Relaxed structures from a DFT study of O on N's site at the intrinsic stacking fault on (111) in GaN (F-43m)

They can include metastable forms and reference structures, such as a clean host or a free molecule. Learned potentials proposed many of the starting structures, and made any amorphous part.

A guest at one site (Ga96N95O, charge +1), relaxed in r2SCAN:
192
Lattice="9.543 -5.5097 0 0 11.0193 0 0 0 20.7713" pbc="T T T"
Ga 4.772 -2.755 0
Ga 7.953 -2.755 0.001
Ga 0.001 0 0.001
Ga 3.182 0 0.001
Ga 6.363 0 0
Ga 1.591 2.755 0.001
Ga 4.772 2.754 0
Ga 7.953 2.754 0.001
Ga 0.001 5.51 0
Ga 3.182 5.509 0
Ga 6.362 5.509 0.001
Ga 1.591 8.264 0.001
N 4.773 -2.756 1.953
N 7.953 -2.755 1.953
N 0.001 0 1.954
N 3.181 -0.001 1.953
N 6.363 0 1.951
N 1.591 2.754 1.953
N 4.771 2.754 1.952
N 7.953 2.755 1.953
N 0.001 5.51 1.953
N 3.182 5.509 1.951
N 6.363 5.509 1.953
N 1.591 8.264 1.953
Ga 6.363 -3.674 2.594
Ga 1.591 -0.919 2.594
Ga 4.773 -0.919 2.593
Ga 7.953 -0.918 2.593
Ga 0.001 1.837 2.594
Ga 3.181 1.836 2.594
Ga 6.362 1.836 2.593
Ga 1.591 4.592 2.593
Ga 4.771 4.591 2.593
Ga 7.953 4.591 2.594
Ga 0.001 7.346 2.594
Ga 3.182 7.345 2.593
N 4.773 -0.919 4.548
N 7.953 -0.918 4.548
N 6.362 1.836 4.548
N 1.591 4.592 4.548
N 4.772 4.591 4.548
N 3.182 7.346 4.548
N 6.363 -3.674 4.552
N 1.591 -0.918 4.553
N 0.001 1.836 4.553
N 3.181 1.836 4.552
N 7.953 4.591 4.553
N 0.001 7.346 4.552
Ga 7.95 -4.59 5.183
Ga 3.185 -1.839 5.187
Ga 6.363 -1.835 5.187
Ga 1.594 0.92 5.183
Ga 4.773 0.917 5.187
Ga 7.952 0.917 5.187
Ga 0.001 3.676 5.187
Ga 3.181 3.674 5.187
Ga 6.36 3.671 5.187
Ga 1.592 6.427 5.187
Ga 4.771 6.427 5.187
Ga 0.001 9.179 5.183
N 3.184 -1.838 7.143
N 6.364 -1.838 7.144
N 4.771 0.917 7.144
N 7.953 0.92 7.144
N 0.001 3.675 7.143
N 3.18 3.672 7.144
N 6.36 3.671 7.143
N 1.591 6.429 7.144
N 4.773 6.427 7.144
N 7.954 -4.592 7.159
N 1.59 0.917 7.159
N 0.001 9.184 7.159
Ga 0.001 0 7.707
Ga 4.775 -2.757 7.787
Ga 7.954 -2.745 7.783
Ga 3.189 -0.006 7.783
Ga 6.363 0 7.784
Ga 1.59 2.764 7.783
Ga 4.769 2.753 7.787
Ga 7.944 2.751 7.783
Ga 0.001 5.513 7.787
Ga 3.182 5.509 7.784
Ga 6.355 5.503 7.783
Ga 1.6 8.26 7.783
N 4.774 -2.757 9.738
N 7.963 -2.761 9.736
O 0.001 0 9.738
N 3.172 -0.006 9.736
N 6.363 0 9.736
N 1.581 2.749 9.736
N 4.77 2.753 9.738
N 7.953 2.766 9.736
N 0.001 5.512 9.738
N 3.182 5.509 9.736
N 6.372 5.503 9.736
N 1.591 8.276 9.736
Ga 7.885 -4.553 10.413
Ga 3.19 -1.842 10.396
Ga 6.359 -1.832 10.39
Ga 4.778 0.919 10.39
Ga 7.951 0.912 10.39
Ga 1.659 0.957 10.413
Ga 0.001 3.682 10.396
Ga 3.185 3.678 10.39
Ga 6.355 3.668 10.396
Ga 1.593 6.422 10.39
Ga 4.766 6.428 10.39
Ga 0.001 9.104 10.413
N 7.96 -4.596 12.327
N 3.183 -1.838 12.335
N 6.365 -1.839 12.332
N 1.584 0.914 12.327
N 4.769 0.916 12.332
N 7.953 0.921 12.332
N 0 3.675 12.335
N 3.179 3.671 12.332
N 6.361 3.672 12.335
N 1.591 6.431 12.332
N 4.775 6.426 12.332
N 0 9.19 12.327
Ga 4.775 -2.757 12.988
Ga 7.955 -2.748 12.991
Ga 0 0 12.994
Ga 3.187 -0.006 12.991
Ga 6.362 0 12.986
Ga 1.589 2.762 12.991
Ga 4.769 2.752 12.988
Ga 7.946 2.753 12.991
Ga 0 5.513 12.988
Ga 3.181 5.509 12.986
Ga 6.357 5.504 12.991
Ga 1.598 8.262 12.991
N 4.772 -2.755 14.93
N 7.953 -2.757 14.93
N 0 0 14.928
N 3.18 0 14.93
N 6.362 0 14.929
N 1.591 2.753 14.93
N 4.772 2.754 14.93
N 7.955 2.755 14.93
N 0 5.509 14.93
N 3.181 5.509 14.929
N 6.364 5.51 14.93
N 1.589 8.265 14.93
Ga 6.362 -3.673 15.585
Ga 1.592 -0.919 15.586
Ga 4.773 -0.919 15.584
Ga 7.953 -0.918 15.584
Ga 0.001 1.837 15.586
Ga 3.182 1.837 15.585
Ga 6.362 1.836 15.584
Ga 1.591 4.591 15.584
Ga 4.771 4.591 15.584
Ga 7.952 4.591 15.586
Ga 0.001 7.345 15.585
Ga 3.182 7.345 15.584
N 6.363 -3.674 17.529
N 1.591 -0.918 17.529
N 4.772 -0.918 17.528
N 7.953 -0.919 17.528
N 0 1.836 17.529
N 3.181 1.836 17.529
N 6.363 1.836 17.528
N 1.591 4.591 17.528
N 4.772 4.591 17.528
N 7.953 4.591 17.529
N 0 7.346 17.529
N 3.181 7.346 17.528
Ga 7.953 -4.592 18.179
Ga 3.182 -1.837 18.178
Ga 6.362 -1.837 18.178
Ga 1.591 0.918 18.179
Ga 4.772 0.918 18.178
Ga 7.953 0.918 18.178
Ga 0.001 3.673 18.178
Ga 3.182 3.673 18.178
Ga 6.362 3.673 18.178
Ga 1.591 6.427 18.178
Ga 4.772 6.428 18.178
Ga 0.001 9.182 18.179
N 7.953 -4.592 20.127
N 3.182 -1.837 20.127
N 6.363 -1.837 20.126
N 1.591 0.918 20.127
N 4.772 0.918 20.126
N 7.953 0.918 20.126
N 0.001 3.673 20.127
N 3.181 3.673 20.126
N 6.362 3.673 20.127
N 1.591 6.428 20.126
N 4.772 6.427 20.126
N 0.001 9.183 20.127

A guest at one site (Ga96N95O, charge +1), relaxed in r2SCAN:
192
Lattice="9.543 -5.5097 0 0 11.0193 0 0 0 20.7713" pbc="T T T"
Ga 4.772 -2.755 0.004
Ga 7.953 -2.755 0.004
Ga 0.001 0 0.004
Ga 3.181 0 0.004
Ga 6.362 0 0.004
Ga 1.591 2.755 0.004
Ga 4.772 2.755 0.004
Ga 7.953 2.755 0.004
Ga 0 5.509 0.004
Ga 3.182 5.509 0.004
Ga 6.363 5.51 0.004
Ga 1.591 8.264 0.004
N 4.772 -2.755 1.952
N 7.953 -2.755 1.952
N 0.001 0 1.952
N 3.181 0 1.952
N 6.362 0 1.952
N 1.591 2.755 1.952
N 4.772 2.755 1.952
N 7.953 2.755 1.952
N 0.001 5.51 1.952
N 3.181 5.51 1.952
N 6.363 5.509 1.952
N 1.591 8.265 1.952
Ga 6.363 -3.673 2.598
Ga 1.591 -0.918 2.598
Ga 4.772 -0.918 2.598
Ga 7.953 -0.918 2.598
Ga 0.001 1.836 2.598
Ga 3.181 1.836 2.598
Ga 6.362 1.836 2.598
Ga 1.591 4.591 2.598
Ga 4.772 4.591 2.598
Ga 7.953 4.591 2.598
Ga 0 7.346 2.598
Ga 3.182 7.346 2.598
N 6.363 -3.673 4.55
N 4.772 -0.918 4.55
N 7.953 -0.919 4.55
N 6.362 1.836 4.55
N 1.591 4.591 4.55
N 4.772 4.591 4.55
N 7.953 4.591 4.55
N 0 7.347 4.55
N 3.182 7.347 4.55
N 1.591 -0.918 4.552
N 0.001 1.836 4.552
N 3.181 1.836 4.552
Ga 7.953 -4.592 5.191
Ga 3.182 -1.837 5.191
Ga 6.363 -1.837 5.19
Ga 1.591 0.918 5.193
Ga 4.773 0.918 5.191
Ga 7.953 0.918 5.19
Ga 0.001 3.674 5.191
Ga 3.181 3.674 5.191
Ga 6.362 3.673 5.19
Ga 1.591 6.428 5.19
Ga 4.772 6.428 5.19
Ga 0 9.182 5.191
N 7.953 -4.592 7.148
N 3.182 -1.836 7.148
N 6.363 -1.837 7.145
N 4.772 0.918 7.148
N 7.953 0.918 7.145
N 0.001 3.673 7.148
N 3.181 3.673 7.148
N 6.362 3.673 7.145
N 1.591 6.428 7.145
N 4.772 6.428 7.145
N 0 9.183 7.148
N 1.591 0.918 7.156
Ga 4.774 -2.756 7.786
Ga 7.951 -2.754 7.786
Ga 3.186 -0.003 7.781
Ga 6.364 -0.001 7.786
Ga 1.591 2.76 7.781
Ga 4.774 2.756 7.786
Ga 7.951 2.754 7.786
Ga 0 5.512 7.786
Ga 3.182 5.512 7.786
Ga 6.361 5.509 7.786
Ga 9.539 5.507 7.781
Ga 1.591 8.263 7.786
N 4.771 -2.754 9.74
N 7.951 -2.754 9.74
N 6.361 0 9.74
N 4.774 2.756 9.74
N 7.954 2.755 9.74
N 0.001 5.508 9.74
N 3.181 5.508 9.74
N 6.364 5.51 9.74
N 1.591 8.262 9.74
N 0.001 0 9.755
N 3.181 0 9.755
N 1.591 2.754 9.755
Ga 1.591 0.918 10.296
Ga 7.945 -4.586 10.377
Ga 6.36 -1.835 10.381
Ga 9.535 -1.832 10.377
Ga 4.78 0.924 10.377
Ga 7.953 0.918 10.378
Ga 3.19 3.677 10.377
Ga 6.365 3.674 10.381
Ga 1.591 6.425 10.381
Ga 4.772 6.428 10.378
Ga 0.001 9.173 10.377
Ga 3.181 9.173 10.377
N 7.963 -4.585 12.331
N 3.171 -1.831 12.331
N 6.36 -1.835 12.333
O 1.591 0.918 12.33
N 4.762 0.924 12.331
N 7.953 0.918 12.33
N 0 3.662 12.331
N 3.182 3.662 12.331
N 6.365 3.674 12.333
N 1.591 6.425 12.333
N 4.772 6.428 12.33
N 0.011 9.188 12.331
Ga 7.944 -2.75 12.988
Ga 3.248 -0.039 13.005
Ga 6.368 -0.001 12.982
Ga 9.541 0.005 12.982
Ga 7.949 2.75 12.983
Ga 1.591 2.832 13.005
Ga 4.78 2.76 12.988
Ga 3.184 5.515 12.982
Ga 6.356 5.509 12.982
Ga 9.477 5.471 13.005
Ga 1.591 8.255 12.988
Ga 4.775 8.259 12.982
N 4.769 -2.754 14.927
N 7.951 -2.754 14.93
N 0.01 0.005 14.92
N 3.172 0.005 14.92
N 6.36 0.002 14.927
N 1.591 2.744 14.92
N 4.774 2.756 14.93
N 7.956 2.756 14.927
N 0 5.506 14.927
N 3.182 5.506 14.927
N 6.365 5.512 14.927
N 1.591 8.262 14.93
Ga 6.36 -3.672 15.585
Ga 9.536 -3.669 15.587
Ga 4.777 -0.921 15.587
Ga 7.951 -0.917 15.585
Ga 3.189 1.841 15.587
Ga 6.365 1.838 15.585
Ga 1.591 4.597 15.587
Ga 4.774 4.593 15.585
Ga 7.948 4.589 15.587
Ga 0 7.343 15.585
Ga 3.182 7.343 15.585
Ga 1.591 10.092 15.587
N 6.362 -3.672 17.527
N 1.591 -0.918 17.525
N 4.769 -0.917 17.525
N 7.952 -0.918 17.527
N 0.001 1.836 17.525
N 3.181 1.836 17.525
N 6.363 1.837 17.527
N 1.591 4.588 17.525
N 4.773 4.592 17.527
N 7.956 4.593 17.525
N 0.001 7.345 17.527
N 3.181 7.345 17.527
Ga 7.952 -4.59 18.181
Ga 6.362 -1.836 18.181
Ga 9.542 -1.836 18.181
Ga 1.591 0.918 18.181
Ga 4.773 0.92 18.181
Ga 7.953 0.918 18.182
Ga 3.183 3.673 18.181
Ga 6.363 3.674 18.181
Ga 1.591 6.427 18.181
Ga 4.772 6.428 18.182
Ga 0.001 9.181 18.181
Ga 3.181 9.181 18.181
N 7.953 -4.591 20.125
N 3.181 -1.837 20.125
N 6.362 -1.836 20.125
N 1.591 0.918 20.124
N 4.772 0.918 20.125
N 7.953 0.918 20.126
N 0 3.673 20.125
N 3.182 3.673 20.125
N 6.363 3.673 20.125
N 1.591 6.427 20.125
N 4.772 6.428 20.126
N 0.001 9.183 20.125

A guest at one site (Ga96N95O, charge +1), relaxed in r2SCAN:
192
Lattice="9.543 -5.5097 0 0 11.0193 0 0 0 20.7713" pbc="T T T"
N 4.772 -2.755 1.951
N 7.953 -2.755 1.954
N 0.001 0 1.955
N 3.181 0 1.955
N 6.363 0 1.951
N 1.591 2.755 1.955
N 4.772 2.755 1.954
N 7.953 2.755 1.951
N 0 5.51 1.951
N 3.181 5.51 1.951
N 6.362 5.51 1.951
N 1.591 8.265 1.954
Ga 6.361 -3.674 2.591
Ga 9.541 -3.671 2.584
Ga 4.775 -0.92 2.59
Ga 7.953 -0.917 2.591
Ga 3.184 1.838 2.584
Ga 6.364 1.836 2.591
Ga 1.591 4.595 2.59
Ga 4.772 4.593 2.591
Ga 7.95 4.59 2.59
Ga -0.001 7.346 2.591
Ga 3.183 7.346 2.591
Ga 1.591 10.098 2.584
N 6.364 -3.673 4.547
N 4.773 -0.919 4.547
N 7.954 -0.919 4.547
N 6.361 1.836 4.547
N 1.591 4.593 4.547
N 4.771 4.591 4.547
N 7.952 4.591 4.547
N 0.001 7.348 4.547
N 3.181 7.348 4.547
N 1.591 -0.916 4.559
N 0.002 1.836 4.559
N 3.18 1.836 4.559
Ga 1.591 0.919 5.106
Ga 3.189 -1.84 5.185
Ga 6.365 -1.837 5.189
Ga 4.779 0.914 5.185
Ga 7.953 0.919 5.186
Ga 0.001 3.682 5.185
Ga 3.181 3.682 5.185
Ga 6.36 3.672 5.189
Ga 9.536 3.669 5.185
Ga 1.591 6.431 5.189
Ga 4.772 6.428 5.186
Ga 7.946 6.424 5.185
N 7.963 -4.587 7.139
N 3.173 -1.83 7.139
N 6.361 -1.836 7.142
O 1.591 0.919 7.145
N 4.762 0.923 7.139
N 7.953 0.919 7.14
N 0.002 3.663 7.139
N 3.18 3.663 7.139
N 6.363 3.674 7.141
N 1.591 6.427 7.141
N 4.772 6.428 7.14
N 0.009 9.19 7.139
Ga 7.947 -2.751 7.8
Ga 3.248 -0.038 7.822
Ga 6.369 -0.001 7.796
Ga 9.542 0.007 7.796
Ga 1.591 2.833 7.822
Ga 4.778 2.759 7.8
Ga 7.948 2.75 7.796
Ga 3.183 5.516 7.796
Ga 6.356 5.509 7.796
Ga 9.476 5.471 7.822
Ga 1.591 8.258 7.8
Ga 4.776 8.26 7.796
N 4.769 -2.753 9.738
N 7.952 -2.754 9.74
N 0.007 0.004 9.734
N 3.175 0.004 9.734
N 6.36 0.002 9.738
N 1.591 2.747 9.734
N 4.773 2.756 9.74
N 7.955 2.757 9.738
N 0 5.507 9.738
N 3.181 5.507 9.738
N 6.365 5.511 9.738
N 1.591 8.263 9.74
Ga 7.947 -4.586 10.399
Ga 6.36 -1.835 10.395
Ga 9.536 -1.834 10.399
Ga 1.591 0.919 10.403
Ga 4.777 0.924 10.398
Ga 7.953 0.919 10.394
Ga 3.189 3.675 10.398
Ga 6.365 3.675 10.395
Ga 1.591 6.425 10.395
Ga 4.772 6.428 10.394
Ga 0.002 9.176 10.399
Ga 3.18 9.176 10.399
N 7.954 -4.592 12.336
N 3.181 -1.835 12.336
N 6.362 -1.836 12.335
N 1.591 0.919 12.335
N 4.77 0.918 12.336
N 7.953 0.919 12.335
N 0.002 3.672 12.336
N 3.18 3.672 12.336
N 6.362 3.673 12.335
N 1.591 6.428 12.335
N 4.772 6.428 12.335
N 0 9.185 12.336
Ga 4.773 -2.755 12.987
Ga 7.952 -2.754 12.988
Ga 0 0 12.99
Ga 3.182 0 12.99
Ga 6.363 0 12.987
Ga 1.591 2.756 12.99
Ga 4.772 2.755 12.988
Ga 7.952 2.755 12.987
Ga 0 5.511 12.987
Ga 3.181 5.511 12.987
Ga 6.362 5.509 12.987
Ga 1.591 8.264 12.988
N 4.772 -2.755 14.931
N 7.953 -2.755 14.932
N 0.001 0 14.933
N 3.181 0 14.933
N 6.362 0 14.931
N 1.591 2.755 14.933
N 4.772 2.755 14.932
N 7.953 2.755 14.931
N 0 5.51 14.931
N 3.181 5.51 14.931
N 6.362 5.51 14.931
N 1.591 8.265 14.932
Ga 6.362 -3.673 15.582
Ga 1.591 -0.918 15.583
Ga 4.772 -0.918 15.582
Ga 7.953 -0.918 15.582
Ga 0 1.837 15.583
Ga 3.182 1.837 15.583
Ga 6.362 1.837 15.582
Ga 1.591 4.592 15.582
Ga 4.772 4.592 15.582
Ga 7.952 4.591 15.582
Ga 0 7.346 15.582
Ga 3.181 7.346 15.582
N 6.362 -3.673 17.529
N 1.591 -0.918 17.53
N 4.772 -0.918 17.53
N 7.953 -0.918 17.529
N 0 1.837 17.53
N 3.181 1.837 17.53
N 6.362 1.837 17.529
N 1.591 4.592 17.53
N 4.772 4.591 17.529
N 7.953 4.591 17.53
N 0 7.347 17.529
N 3.181 7.347 17.529
Ga 7.953 -4.591 18.175
Ga 3.181 -1.836 18.175
Ga 6.363 -1.837 18.175
Ga 1.591 0.918 18.176
Ga 4.772 0.918 18.175
Ga 7.953 0.918 18.175
Ga 0 3.673 18.175
Ga 3.181 3.673 18.175
Ga 6.362 3.673 18.175
Ga 1.591 6.428 18.175
Ga 4.772 6.428 18.175
Ga 0 9.183 18.175
N 7.953 -4.591 20.128
N 3.181 -1.836 20.128
N 6.363 -1.837 20.127
N 1.591 0.918 20.128
N 4.772 0.918 20.128
N 7.953 0.918 20.126
N 0 3.673 20.128
N 3.181 3.673 20.128
N 6.362 3.673 20.127
N 1.591 6.429 20.127
N 4.772 6.428 20.126
N 0 9.183 20.128
Ga 4.772 -2.755 20.768
Ga 7.953 -2.755 20.768
Ga 0 0 20.768
Ga 3.182 0 20.768
Ga 6.363 0 20.768
Ga 1.591 2.755 20.768
Ga 4.772 2.755 20.768
Ga 7.952 2.755 20.768
Ga 0 5.51 20.768
Ga 3.182 5.51 20.768
Ga 6.362 5.51 20.768
Ga 1.591 8.265 20.768

A guest at one site (Ga96N95O, charge +1), relaxed in r2SCAN:
192
Lattice="9.543 -5.5097 0 0 11.0193 0 0 0 20.7713" pbc="T T T"
Ga 4.772 -2.755 0.007
Ga 7.952 -2.755 0.008
Ga 0.001 0 0.007
Ga 3.183 0.001 0.008
Ga 6.363 0 0.008
Ga 1.593 2.755 0.008
Ga 4.773 2.755 0.007
Ga 7.954 2.753 0.008
Ga 0.001 5.509 0.007
Ga 3.182 5.509 0.008
Ga 6.361 5.511 0.008
Ga 1.591 8.263 0.008
N 4.772 -2.755 1.952
N 7.953 -2.755 1.952
N 0.001 0 1.951
N 3.181 0 1.952
N 6.363 0 1.952
N 1.591 2.754 1.952
N 4.773 2.755 1.952
N 7.954 2.755 1.952
N 0.001 5.509 1.951
N 3.182 5.509 1.952
N 6.363 5.51 1.952
N 1.591 8.264 1.952
Ga 6.362 -3.673 2.602
Ga 1.591 -0.918 2.602
Ga 4.772 -0.918 2.602
Ga 7.953 -0.919 2.602
Ga 0.001 1.836 2.602
Ga 3.182 1.837 2.602
Ga 6.363 1.836 2.602
Ga 1.591 4.591 2.602
Ga 4.772 4.591 2.602
Ga 7.953 4.591 2.602
Ga 0.001 7.346 2.602
Ga 3.182 7.346 2.602
N 4.772 -0.919 4.55
N 7.953 -0.919 4.55
N 6.363 1.837 4.55
N 1.591 4.591 4.55
N 4.772 4.591 4.55
N 3.182 7.346 4.55
N 6.363 -3.673 4.55
N 1.591 -0.918 4.55
N 0.001 1.836 4.55
N 3.182 1.836 4.55
N 7.953 4.591 4.55
N 0.001 7.346 4.55
Ga 7.953 -4.592 5.196
Ga 3.182 -1.837 5.195
Ga 6.363 -1.837 5.195
Ga 1.591 0.918 5.196
Ga 4.772 0.918 5.195
Ga 7.953 0.918 5.195
Ga 0.001 3.673 5.195
Ga 3.182 3.673 5.195
Ga 6.363 3.673 5.195
Ga 1.591 6.428 5.195
Ga 4.772 6.428 5.195
Ga 0.001 9.183 5.196
N 7.954 -4.592 7.149
N 3.182 -1.837 7.148
N 6.363 -1.837 7.147
N 1.591 0.918 7.149
N 4.772 0.918 7.147
N 7.953 0.918 7.147
N 0.001 3.673 7.148
N 3.182 3.673 7.147
N 6.363 3.673 7.148
N 1.591 6.428 7.147
N 4.772 6.428 7.147
N 0.001 9.183 7.149
Ga 4.773 -2.755 7.789
Ga 7.953 -2.754 7.789
Ga 0.001 0 7.791
Ga 3.183 0 7.789
Ga 6.363 0 7.789
Ga 1.591 2.755 7.789
Ga 4.772 2.754 7.789
Ga 7.953 2.754 7.789
Ga 0.001 5.51 7.789
Ga 3.182 5.51 7.789
Ga 6.362 5.509 7.789
Ga 1.592 8.264 7.789
N 4.772 -2.755 9.742
N 7.953 -2.755 9.744
N 3.182 0 9.744
N 6.363 0 9.742
N 1.592 2.755 9.744
N 4.772 2.755 9.742
N 7.953 2.754 9.744
N 0.001 5.509 9.742
N 3.182 5.51 9.742
N 6.362 5.51 9.744
N 1.591 8.264 9.744
N 0.001 0 9.751
Ga 7.949 -4.589 10.374
Ga 3.183 -1.838 10.38
Ga 6.361 -1.836 10.38
Ga 1.596 0.921 10.374
Ga 4.774 0.919 10.38
Ga 7.953 0.916 10.38
Ga 0.001 3.675 10.38
Ga 3.183 3.674 10.38
Ga 6.361 3.672 10.38
Ga 1.591 6.426 10.38
Ga 4.771 6.429 10.38
Ga 0.001 9.177 10.374
N 7.954 -4.592 12.347
N 3.183 -1.837 12.335
N 6.363 -1.838 12.335
N 1.591 0.918 12.347
N 4.771 0.918 12.335
N 7.954 0.919 12.335
N 0.001 3.674 12.335
N 3.181 3.672 12.335
N 6.362 3.672 12.335
N 1.591 6.429 12.335
N 4.773 6.428 12.335
N 0.001 9.183 12.347
Ga 0.001 0 12.887
Ga 4.774 -2.756 12.974
Ga 7.953 -2.746 12.97
Ga 3.189 -0.004 12.97
Ga 6.363 0 12.972
Ga 1.591 2.763 12.97
Ga 4.771 2.754 12.974
Ga 7.946 2.75 12.97
Ga 0.001 5.511 12.974
Ga 3.182 5.509 12.972
Ga 6.355 5.505 12.97
Ga 1.599 8.26 12.97
N 4.771 -2.754 14.928
N 7.954 -2.766 14.925
O 0.001 0 14.929
N 3.172 0.004 14.925
N 6.363 0 14.926
N 1.59 2.744 14.925
N 4.774 2.755 14.928
N 7.962 2.761 14.925
N 0.001 5.508 14.928
N 3.182 5.509 14.926
N 6.373 5.514 14.925
N 1.582 8.271 14.925
Ga 6.356 -3.669 15.585
Ga 1.657 -0.957 15.605
Ga 4.778 -0.92 15.581
Ga 7.951 -0.912 15.58
Ga 3.189 1.84 15.585
Ga 6.358 1.832 15.58
Ga 0.001 1.913 15.605
Ga 1.593 4.597 15.58
Ga 4.766 4.59 15.58
Ga 7.887 4.553 15.605
Ga 0.001 7.338 15.585
Ga 3.186 7.341 15.58
N 6.361 -3.672 17.526
N 1.582 -0.913 17.52
N 4.77 -0.917 17.524
N 7.953 -0.922 17.524
N 0.001 1.826 17.52
N 3.183 1.837 17.526
N 6.366 1.838 17.524
N 1.592 4.588 17.524
N 4.775 4.593 17.524
N 7.963 4.597 17.52
N 0.001 7.344 17.526
N 3.179 7.347 17.524
Ga 7.946 -4.587 18.185
Ga 3.187 -1.84 18.185
Ga 6.361 -1.835 18.182
Ga 1.599 0.923 18.185
Ga 4.775 0.919 18.182
Ga 7.953 0.916 18.182
Ga 0.001 3.679 18.185
Ga 3.184 3.674 18.182
Ga 6.358 3.67 18.185
Ga 1.592 6.425 18.182
Ga 4.77 6.429 18.182
Ga 0.001 9.174 18.186
N 7.954 -4.592 20.123
N 3.179 -1.835 20.123
N 6.362 -1.836 20.125
N 1.591 0.918 20.123
N 4.773 0.919 20.125
N 7.953 0.917 20.125
N 0.001 3.67 20.123
N 3.183 3.673 20.125
N 6.365 3.674 20.123
N 1.591 6.427 20.125
N 4.771 6.429 20.125
N 0.001 9.183 20.123

A guest at one site (Ga96N95O, charge +1), relaxed in r2SCAN:
192
Lattice="9.543 -5.5097 0 0 11.0193 0 0 0 20.7713" pbc="T T T"
N 4.77 -2.753 1.948
N 7.954 -2.764 1.946
N 3.171 0.006 1.946
N 6.362 0.001 1.946
N 1.589 2.745 1.946
N 4.773 2.757 1.948
N 7.961 2.763 1.946
N 0 5.51 1.948
N 3.181 5.511 1.946
N 6.372 5.515 1.946
N 1.582 8.272 1.946
O 0 0.001 1.951
Ga 6.355 -3.668 2.605
Ga 1.657 -0.955 2.626
Ga 4.778 -0.918 2.601
Ga 7.95 -0.911 2.601
Ga 3.188 1.842 2.605
Ga 6.357 1.833 2.601
Ga 0 1.915 2.626
Ga 1.592 4.599 2.601
Ga 4.765 4.591 2.601
Ga 7.886 4.554 2.626
Ga 0 7.34 2.605
Ga 3.185 7.343 2.601
N 6.36 -3.671 4.546
N 1.581 -0.911 4.541
N 4.769 -0.915 4.544
N 7.952 -0.92 4.544
N 0 1.827 4.541
N 3.183 1.839 4.546
N 6.365 1.839 4.544
N 1.591 4.59 4.544
N 4.774 4.595 4.544
N 7.962 4.598 4.541
N 0 7.346 4.546
N 3.178 7.349 4.544
Ga 7.945 -4.585 5.206
Ga 3.186 -1.838 5.205
Ga 6.36 -1.834 5.202
Ga 1.598 0.924 5.206
Ga 4.774 0.921 5.202
Ga 7.952 0.917 5.202
Ga 0 3.681 5.205
Ga 3.183 3.676 5.202
Ga 6.357 3.672 5.205
Ga 1.591 6.427 5.202
Ga 4.769 6.43 5.202
Ga 0 9.175 5.206
N 7.953 -4.59 7.142
N 3.178 -1.834 7.143
N 6.361 -1.835 7.144
N 1.59 0.92 7.143
N 4.772 0.921 7.144
N 7.953 0.919 7.144
N 0 3.672 7.143
N 3.182 3.675 7.144
N 6.365 3.676 7.143
N 1.59 6.428 7.144
N 4.771 6.43 7.144
N 0 9.185 7.143
Ga 4.771 -2.753 7.799
Ga 7.951 -2.753 7.8
Ga 0 0.002 7.8
Ga 3.182 0.003 7.8
Ga 6.362 0.002 7.8
Ga 1.592 2.757 7.8
Ga 4.772 2.757 7.799
Ga 7.953 2.755 7.8
Ga 0 5.511 7.799
Ga 3.181 5.511 7.8
Ga 6.361 5.512 7.8
Ga 1.59 8.264 7.8
N 4.771 -2.753 9.742
N 7.952 -2.754 9.742
N 0 0.002 9.741
N 3.181 0.002 9.742
N 6.362 0.002 9.742
N 1.591 2.756 9.742
N 4.772 2.757 9.742
N 7.953 2.756 9.742
N 0 5.51 9.742
N 3.181 5.511 9.742
N 6.362 5.511 9.742
N 1.59 8.266 9.742
Ga 7.952 -4.59 10.392
Ga 3.181 -1.835 10.391
Ga 6.362 -1.835 10.391
Ga 1.59 0.92 10.392
Ga 4.772 0.92 10.391
Ga 7.952 0.919 10.391
Ga 0 3.674 10.391
Ga 3.181 3.675 10.391
Ga 6.362 3.675 10.391
Ga 1.59 6.429 10.391
Ga 4.771 6.43 10.391
Ga 0 9.184 10.392
N 7.952 -4.59 12.338
N 3.181 -1.835 12.338
N 6.362 -1.835 12.337
N 1.59 0.92 12.338
N 4.771 0.92 12.337
N 7.952 0.92 12.337
N 0 3.675 12.338
N 3.181 3.674 12.337
N 6.362 3.675 12.338
N 1.59 6.43 12.337
N 4.772 6.429 12.337
N 0 9.184 12.338
Ga 4.772 -2.754 12.98
Ga 7.952 -2.753 12.981
Ga 0 0.001 12.981
Ga 3.181 0.001 12.981
Ga 6.362 0.001 12.98
Ga 1.59 2.756 12.981
Ga 4.771 2.756 12.98
Ga 7.952 2.756 12.981
Ga 0 5.511 12.98
Ga 3.181 5.511 12.98
Ga 6.362 5.511 12.981
Ga 1.59 8.266 12.981
N 4.772 -2.754 14.933
N 7.952 -2.754 14.933
N 0 0.001 14.934
N 3.181 0.001 14.933
N 6.362 0.001 14.931
N 1.59 2.756 14.933
N 4.771 2.756 14.933
N 7.952 2.756 14.933
N 0 5.511 14.933
N 3.181 5.511 14.931
N 6.362 5.511 14.933
N 1.59 8.266 14.933
Ga 6.362 -3.672 15.573
Ga 1.591 -0.917 15.573
Ga 4.772 -0.917 15.573
Ga 7.952 -0.916 15.573
Ga 0 1.838 15.573
Ga 3.181 1.838 15.573
Ga 6.361 1.837 15.573
Ga 1.591 4.593 15.573
Ga 4.771 4.593 15.573
Ga 7.952 4.593 15.573
Ga 0 7.347 15.573
Ga 3.181 7.347 15.573
N 6.362 -3.672 17.531
N 1.59 -0.917 17.532
N 4.772 -0.917 17.528
N 7.952 -0.917 17.528
N 0 1.838 17.532
N 3.181 1.838 17.531
N 6.362 1.838 17.528
N 1.59 4.593 17.528
N 4.771 4.593 17.528
N 7.953 4.593 17.532
N 0 7.348 17.531
N 3.181 7.347 17.528
Ga 7.95 -4.588 18.161
Ga 3.184 -1.837 18.167
Ga 6.362 -1.834 18.168
Ga 1.593 0.921 18.161
Ga 4.773 0.919 18.168
Ga 7.951 0.919 18.168
Ga 0 3.677 18.167
Ga 3.181 3.676 18.168
Ga 6.359 3.673 18.167
Ga 1.592 6.429 18.168
Ga 4.77 6.428 18.168
Ga 0 9.181 18.161
N 7.954 -4.591 20.136
N 3.182 -1.836 20.124
N 6.363 -1.836 20.125
N 1.589 0.919 20.137
N 4.77 0.919 20.125
N 7.953 0.921 20.125
N 0 3.676 20.124
N 3.18 3.674 20.125
N 6.361 3.674 20.124
N 1.59 6.431 20.125
N 4.773 6.429 20.125
N 0 9.186 20.137
Ga 0 0.001 20.684
Ga 4.773 -2.755 20.766
Ga 7.953 -2.745 20.762
Ga 3.188 -0.003 20.762
Ga 6.362 0.001 20.764
Ga 1.59 2.765 20.762
Ga 4.769 2.755 20.766
Ga 7.945 2.752 20.762
Ga 0 5.513 20.766
Ga 3.181 5.511 20.764
Ga 6.355 5.506 20.762
Ga 1.598 8.262 20.762
